Relaxed crystal structures

FePt3 (Pm-3m), relaxed in r2SCAN:
{"group": "Pm-3m", "cell": {"a": 3.884}, "sites": [["Fe", "1a", 0, 0, 0], ["Pt", "3c", 0, 0.5, 0.5]]}

TaCo3 (Pm-3m), relaxed in r2SCAN:
{"group": "Pm-3m", "cell": {"a": 3.619}, "sites": [["Ta", "1a", 0, 0, 0], ["Co", "3c", 0, 0.5, 0.5]]}

U8Ge23 (P4/mmm), no spin, relaxed in r2SCAN:
{"group": "P4/mmm", "cell": {"a": 8.347, "c": 8.344}, "sites": [["U", "4j", 0.2528, 0.2528, 0], ["U", "4k", 0.2483, 0.2483, 0.5], ["Ge", "1b", 0, 0, 0.5], ["Ge", "1c", 0.5, 0.5, 0], ["Ge", "1d", 0.5, 0.5, 0.5], ["Ge", "2e", 0, 0.5, 0.5], ["Ge", "2f", 0, 0.5, 0], ["Ge", "8s", 0.2403, 0, 0.2415], ["Ge", "8t", 0.2468, 0.5, 0.252]]}

PuRh3 (Pm-3m), relaxed in r2SCAN:
{"group": "Pm-3m", "cell": {"a": 4.018}, "sites": [["Pu", "1a", 0, 0, 0], ["Rh", "3c", 0, 0.5, 0.5]]}

GdTl3 (Pm-3m), relaxed in r2SCAN:
{"group": "Pm-3m", "cell": {"a": 4.749}, "sites": [["Gd", "1a", 0, 0, 0], ["Tl", "3c", 0, 0.5, 0.5]]}

PuGe3 (Pm-3m), relaxed in r2SCAN:
{"group": "Pm-3m", "cell": {"a": 4.257}, "sites": [["Pu", "1a", 0, 0, 0], ["Ge", "3c", 0, 0.5, 0.5]]}
